Relaxed structures from a DFT study of Zr on Si's site in SiC (P63mc); 4H polytype, quasi-cubic (k) Si site, neutral

They can include metastable forms, forms that only their symmetry keeps from distorting, and reference structures, such as a clean host or a free molecule. Many lattices were held, and may come from another functional.

A supercell with the defect (36 C, 35 Si and 1 Zr atoms), relaxed in r2SCAN:
72
Lattice="9.228 0 0 4.614 7.9917 0 0 0 10.0714" pbc="T T T"
Si 4.614 2.664 0
C 4.614 2.664 1.887
C 7.693 2.661 1.889
C 10.762 2.661 1.889
C 6.151 5.332 1.889
C 9.228 5.328 1.879
C 12.305 5.332 1.889
C 7.686 7.99 1.889
C 10.77 7.99 1.889
C 0 0 2.083
Si 3.076 1.776 2.519
Si 6.151 1.776 2.519
Si 4.614 4.439 2.519
Si 7.691 4.441 2.514
Si 10.764 4.44 2.514
Si 9.228 7.102 2.514
Si 9.228 1.785 2.562
Si 6.159 7.099 2.562
Si 12.296 7.099 2.562
C 3.075 1.776 4.412
C 6.152 1.776 4.412
C 9.228 1.791 4.447
C 4.614 4.44 4.412
C 7.692 4.441 4.4
C 10.763 4.441 4.4
C 6.164 7.096 4.447
C 9.228 7.1 4.4
C 12.291 7.096 4.447
Si 4.614 2.664 5.038
Si 7.687 2.675 5.035
Si 10.768 2.674 5.035
Si 6.159 5.32 5.035
Si 9.228 5.328 5.029
Si 12.296 5.32 5.035
Si 7.7 7.989 5.035
Si 10.755 7.989 5.035
Si 0 0 5.052
C 4.614 2.664 6.93
C 7.686 2.679 6.909
C 10.769 2.679 6.909
C 6.163 5.317 6.909
C 9.228 5.328 6.917
C 12.293 5.317 6.909
C 7.704 7.987 6.909
C 10.751 7.987 6.909
C 0 0 6.971
Si 1.579 0.912 7.526
Si 7.648 0.912 7.526
Si 9.228 3.552 7.546
Si 4.614 6.168 7.526
Si 7.69 6.216 7.546
Si 10.766 6.216 7.546
Si 4.614 0.886 7.56
Si 3.074 3.553 7.56
Si 6.153 3.553 7.56
C 1.722 0.994 9.364
C 7.505 0.994 9.364
C 9.228 3.549 9.442
C 4.614 6.003 9.364
C 7.687 6.217 9.442
C 10.768 6.217 9.442
C 4.614 0.885 9.453
C 3.073 3.553 9.453
C 6.154 3.553 9.453
Zr 0 0 10.022
Si 3.105 0.006 10.069
Si 6.123 0.006 10.068
Si 1.557 2.686 10.068
Si 7.67 2.686 10.069
Si 3.066 5.3 10.069
Si 6.161 5.3 10.068
Si 9.228 5.328 10.065

A supercell with the defect (128 C, 127 Si and 1 Zr atoms), relaxed in r2SCAN:
256
Lattice="12.304 0 0 6.152 10.6556 0 0 0 20.1428" pbc="T T T"
Si 9.229 5.328 0.003
Si 12.303 5.328 -0.001
Si 15.378 5.329 0.003
Si 10.767 7.99 -0.001
Si 13.838 7.989 -0.001
Si 12.304 10.652 0.003
C 3.077 -0.001 1.889
C 1.538 2.665 1.889
C 4.614 2.664 1.887
C 7.69 2.663 1.887
C 10.765 2.664 1.888
C 6.152 5.328 1.887
C 9.229 5.328 1.891
C 12.304 5.327 1.888
C 15.378 5.329 1.891
C 4.613 7.991 1.889
C 7.69 7.991 1.888
C 10.765 7.991 1.888
C 13.842 7.991 1.888
C 12.304 10.653 1.891
C 15.379 10.654 1.889
C 0 0 2.069
Si 3.077 1.777 2.522
Si 6.153 1.776 2.519
Si 9.228 1.776 2.521
Si 4.615 4.441 2.519
Si 7.691 4.441 2.519
Si 10.766 4.442 2.523
Si 13.843 4.442 2.523
Si 6.152 7.104 2.521
Si 9.229 7.103 2.523
Si 12.304 7.104 2.519
Si 15.38 7.103 2.523
Si 10.769 9.768 2.523
Si 13.841 9.767 2.523
Si 12.305 1.789 2.555
Si 7.701 9.762 2.555
Si 16.909 9.762 2.554
C 3.077 1.777 4.417
C 6.154 1.778 4.413
C 9.232 1.777 4.417
C 12.306 1.795 4.442
C 4.616 4.441 4.413
C 7.692 4.441 4.413
C 10.767 4.443 4.416
C 13.845 4.443 4.416
C 6.154 7.107 4.417
C 9.231 7.104 4.416
C 12.306 7.105 4.413
C 15.381 7.104 4.416
C 7.707 9.761 4.442
C 10.77 9.769 4.416
C 13.843 9.769 4.416
C 16.905 9.761 4.442
Si 0.001 0.001 5.037
Si 3.083 0 5.049
Si 6.153 0.001 5.038
Si 9.224 0 5.048
Si 1.541 2.67 5.049
Si 4.615 2.665 5.037
Si 7.691 2.665 5.037
Si 10.765 2.67 5.048
Si 3.078 5.328 5.038
Si 6.153 5.329 5.037
Si 9.229 5.328 5.038
Si 12.305 5.329 5.038
Si 4.612 7.988 5.048
Si 7.694 7.988 5.048
Si 10.767 7.992 5.038
Si 13.843 7.992 5.038
C 0 0 6.928
C 3.079 0.002 6.932
C 6.152 0.001 6.926
C 9.225 0.002 6.932
C 1.541 2.666 6.932
C 4.615 2.664 6.925
C 7.69 2.664 6.925
C 10.763 2.666 6.932
C 3.077 5.327 6.926
C 6.152 5.327 6.925
C 9.227 5.327 6.925
C 12.304 5.328 6.925
C 4.614 7.988 6.932
C 7.69 7.988 6.932
C 10.766 7.992 6.925
C 13.842 7.992 6.925
Si 1.537 0.887 7.558
Si 4.615 0.889 7.558
Si 7.688 0.889 7.558
Si 10.765 0.887 7.558
Si 3.077 3.552 7.558
Si 6.151 3.551 7.555
Si 9.226 3.552 7.558
Si 12.303 3.551 7.558
Si 4.614 6.214 7.558
Si 7.689 6.214 7.558
Si 10.765 6.215 7.554
Si 13.842 6.215 7.554
Si 6.151 8.879 7.558
Si 9.228 8.879 7.558
Si 12.303 8.88 7.554
Si 15.379 8.879 7.558
C 6.15 3.55 9.448
C 12.302 3.55 9.449
C 10.764 6.214 9.447
C 13.841 6.214 9.447
C 9.226 8.878 9.449
C 12.302 8.878 9.447
C 15.378 8.878 9.45
C 1.536 0.886 9.451
C 4.612 0.887 9.45
C 7.688 0.887 9.45
C 10.764 0.886 9.451
C 3.075 3.55 9.45
C 9.225 3.55 9.45
C 4.613 6.213 9.45
C 7.688 6.213 9.45
C 6.15 8.878 9.451
Si -0.001 -0.001 10.072
Si 3.075 -0.001 10.072
Si 6.151 0 10.071
Si 9.227 -0.001 10.072
Si 1.537 2.663 10.072
Si 4.614 2.663 10.072
Si 7.688 2.663 10.072
Si 10.765 2.663 10.072
Si 3.076 5.327 10.071
Si 6.151 5.326 10.072
Si 9.227 5.327 10.071
Si 12.303 5.327 10.069
Si 4.613 7.991 10.072
Si 7.689 7.991 10.072
Si 10.766 7.99 10.069
Si 13.841 7.99 10.069
C 0 0 11.959
C 3.075 -0.001 11.959
C 6.152 0 11.956
C 9.228 -0.001 11.959
C 1.537 2.664 11.959
C 4.615 2.664 11.958
C 7.689 2.664 11.958
C 10.767 2.663 11.959
C 3.076 5.327 11.956
C 6.152 5.327 11.958
C 9.227 5.327 11.956
C 12.304 5.329 11.954
C 4.614 7.992 11.959
C 7.69 7.992 11.959
C 10.767 7.991 11.954
C 13.841 7.991 11.954
Si 3.078 1.777 12.587
Si 6.153 1.776 12.588
Si 9.228 1.777 12.587
Si 12.305 1.774 12.59
Si 4.615 4.44 12.589
Si 7.691 4.44 12.589
Si 10.767 4.442 12.584
Si 13.842 4.442 12.584
Si 6.153 7.103 12.587
Si 9.231 7.104 12.584
Si 12.305 7.104 12.585
Si 15.379 7.104 12.584
Si 7.689 9.769 12.59
Si 10.768 9.767 12.584
Si 13.841 9.767 12.584
Si 16.921 9.769 12.59
C 3.079 1.778 14.478
C 6.154 1.777 14.482
C 9.229 1.778 14.478
C 12.306 1.776 14.487
C 4.616 4.442 14.482
C 7.692 4.442 14.482
C 10.769 4.445 14.474
C 13.843 4.446 14.473
C 6.154 7.104 14.478
C 9.234 7.104 14.474
C 12.306 7.105 14.478
C 15.378 7.104 14.473
C 7.69 9.77 14.487
C 10.771 9.766 14.473
C 13.841 9.766 14.473
C 16.922 9.771 14.487
Si 0.002 0.001 15.124
Si 4.615 2.665 15.105
Si 7.691 2.665 15.106
Si 10.766 2.672 15.094
Si 13.845 2.672 15.094
Si 6.153 5.329 15.106
Si 9.23 5.329 15.101
Si 12.305 5.33 15.101
Si 15.38 5.33 15.101
Si 7.696 7.988 15.094
Si 10.768 7.992 15.101
Si 13.841 7.992 15.101
Si 16.914 7.988 15.094
Si 9.236 10.654 15.093
Si 12.305 10.654 15.101
Si 15.374 10.654 15.094
C 0.001 0.001 17.046
C 4.614 2.664 16.995
C 7.691 2.664 16.995
C 10.764 2.679 16.973
C 13.845 2.681 16.972
C 6.152 5.328 16.995
C 9.23 5.329 16.987
C 12.304 5.329 16.99
C 15.378 5.33 16.987
C 7.702 7.982 16.973
C 10.768 7.991 16.99
C 13.84 7.99 16.989
C 16.905 7.982 16.972
C 9.244 10.65 16.971
C 15.365 10.649 16.972
C 12.305 10.653 16.987
Si 1.587 0.916 17.594
Si 4.621 0.885 17.622
Si 7.683 0.885 17.623
Si 10.718 0.914 17.597
Si 3.078 3.559 17.622
Si 6.152 3.551 17.625
Si 9.225 3.558 17.623
Si 12.304 3.553 17.615
Si 4.608 6.211 17.623
Si 7.694 6.21 17.623
Si 10.766 6.215 17.622
Si 13.841 6.215 17.622
Si 6.151 8.825 17.598
Si 9.229 8.878 17.615
Si 12.303 8.878 17.622
Si 15.377 8.878 17.615
C 1.74 1.003 19.436
C 10.565 0.997 19.438
C 6.147 8.651 19.438
C 4.646 0.887 19.517
C 7.657 0.887 19.517
C 12.302 3.547 19.513
C 3.091 3.579 19.517
C 6.151 3.551 19.518
C 9.211 3.578 19.518
C 4.597 6.187 19.517
C 7.704 6.188 19.518
C 10.765 6.214 19.518
C 13.839 6.214 19.518
C 9.224 8.879 19.513
C 12.301 8.877 19.518
C 15.377 8.877 19.513
Zr 0.006 0.005 20.076
Si 3.124 0.007 20.138
Si 9.181 0.006 20.138
Si 1.569 2.701 20.138
Si 4.618 2.666 20.141
Si 7.686 2.665 20.14
Si 10.732 2.698 20.137
Si 6.151 5.323 20.14
Si 4.596 7.948 20.137
Si 7.703 7.946 20.137

A supercell with the defect (36 C, 35 Si and 1 Zr atoms), relaxed in HSE06 with r2SCAN's correction to the forces for the k-mesh:
72
Lattice="9.2062 0 0 4.6031 7.9728 0 0 0 10.0483" pbc="T T T"
C 1.531 2.654 1.884
C 4.603 2.657 1.882
C 7.675 2.654 1.884
C 3.07 5.319 1.884
C 6.137 5.319 1.884
C 9.207 5.314 1.873
C 7.668 7.971 1.884
C 10.745 7.971 1.884
C 0 -0.001 2.074
Si 3.072 1.774 2.512
Si 6.14 1.774 2.512
Si 4.606 4.431 2.512
Si 7.676 4.432 2.507
Si 10.742 4.432 2.507
Si 9.209 7.087 2.507
Si 9.209 1.783 2.556
Si 6.149 7.084 2.556
Si 12.27 7.084 2.556
C 3.075 1.777 4.401
C 6.144 1.777 4.401
C 9.213 1.792 4.436
C 4.61 4.435 4.401
C 7.682 4.437 4.389
C 10.744 4.437 4.389
C 6.157 7.086 4.436
C 9.213 7.089 4.389
C 12.269 7.085 4.436
Si 0.003 0.003 5.039
Si 3.083 0 5.022
Si 6.13 0 5.022
Si 4.607 2.661 5.025
Si 7.672 2.672 5.022
Si 10.747 2.671 5.022
Si 6.149 5.311 5.022
Si 9.21 5.318 5.016
Si 12.27 5.31 5.022
C 4.604 2.657 6.913
C 7.669 2.673 6.892
C 10.746 2.673 6.892
C 6.15 5.304 6.892
C 9.207 5.315 6.901
C 12.265 5.304 6.891
C 7.688 7.968 6.892
C 10.727 7.968 6.892
C 0.001 0 6.953
Si 1.575 0.907 7.506
Si 4.602 0.882 7.542
Si 7.629 0.907 7.506
Si 3.066 3.542 7.542
Si 6.137 3.542 7.542
Si 9.205 3.541 7.528
Si 4.602 6.151 7.506
Si 7.67 6.199 7.528
Si 10.739 6.199 7.528
C 1.711 0.986 9.341
C 7.484 0.986 9.342
C 4.597 5.986 9.342
C 4.598 0.878 9.43
C 3.061 3.539 9.43
C 6.134 3.54 9.43
C 9.2 3.535 9.419
C 7.663 6.197 9.419
C 10.737 6.197 9.419
Si 3.096 0.003 10.045
Si 6.105 0.003 10.044
Si 1.551 2.678 10.044
Si 4.6 2.655 10.047
Si 7.649 2.678 10.044
Si 3.056 5.285 10.045
Si 6.144 5.285 10.044
Si 9.203 5.313 10.04
Zr 13.807 7.971 9.995

A supercell with the defect (36 C, 35 Si and 1 Zr atoms), relaxed in PBEsol with r2SCAN's correction to the forces for the k-mesh:
72
Lattice="9.2371 0 0 4.6185 7.9995 0 0 0 10.0796" pbc="T T T"
Si 4.615 2.664 0
C 1.537 2.663 1.89
C 4.619 2.666 1.888
C 7.701 2.663 1.891
C 3.08 5.336 1.89
C 6.158 5.336 1.89
C 9.238 5.332 1.879
C 7.695 7.997 1.89
C 10.781 7.997 1.89
C 0 0 2.077
Si 3.083 1.779 2.52
Si 6.161 1.779 2.52
Si 4.621 4.445 2.52
Si 7.702 4.447 2.515
Si 10.778 4.447 2.514
Si 9.24 7.111 2.515
Si 9.24 1.79 2.56
Si 6.17 7.107 2.56
Si 12.311 7.107 2.56
C 3.086 1.784 4.415
C 6.165 1.784 4.415
C 9.244 1.799 4.449
C 4.625 4.451 4.415
C 7.707 4.452 4.403
C 10.78 4.452 4.402
C 6.177 7.11 4.449
C 9.244 7.113 4.403
C 12.311 7.11 4.449
Si 3.094 0.001 5.037
Si 6.151 0.001 5.037
Si 4.622 2.67 5.042
Si 7.698 2.681 5.037
Si 10.783 2.681 5.037
Si 6.169 5.329 5.038
Si 9.241 5.337 5.032
Si 12.312 5.329 5.037
Si 0.004 0.004 5.052
C 4.62 2.666 6.936
C 7.695 2.681 6.914
C 10.781 2.682 6.914
C 6.17 5.322 6.914
C 9.238 5.333 6.922
C 12.306 5.322 6.913
C 7.714 7.995 6.913
C 10.763 7.995 6.914
C 0.002 0 6.971
Si 1.578 0.909 7.528
Si 7.657 0.909 7.529
Si 4.617 6.174 7.528
Si 4.617 0.885 7.566
Si 3.076 3.554 7.566
Si 6.158 3.553 7.566
Si 9.236 3.553 7.551
Si 7.696 6.219 7.551
Si 10.775 6.219 7.551
C 1.716 0.989 9.37
C 7.511 0.987 9.371
C 9.231 3.547 9.449
C 4.611 6.008 9.371
C 7.689 6.218 9.449
C 10.772 6.217 9.449
C 4.613 0.88 9.461
C 3.07 3.551 9.461
C 6.154 3.551 9.46
Zr 4.618 7.998 10.028
Si 3.104 0 10.078
Si 6.128 0 10.077
Si 1.553 2.686 10.077
Si 7.678 2.686 10.078
Si 3.064 5.305 10.078
Si 6.165 5.305 10.077
Si 9.234 5.331 10.072
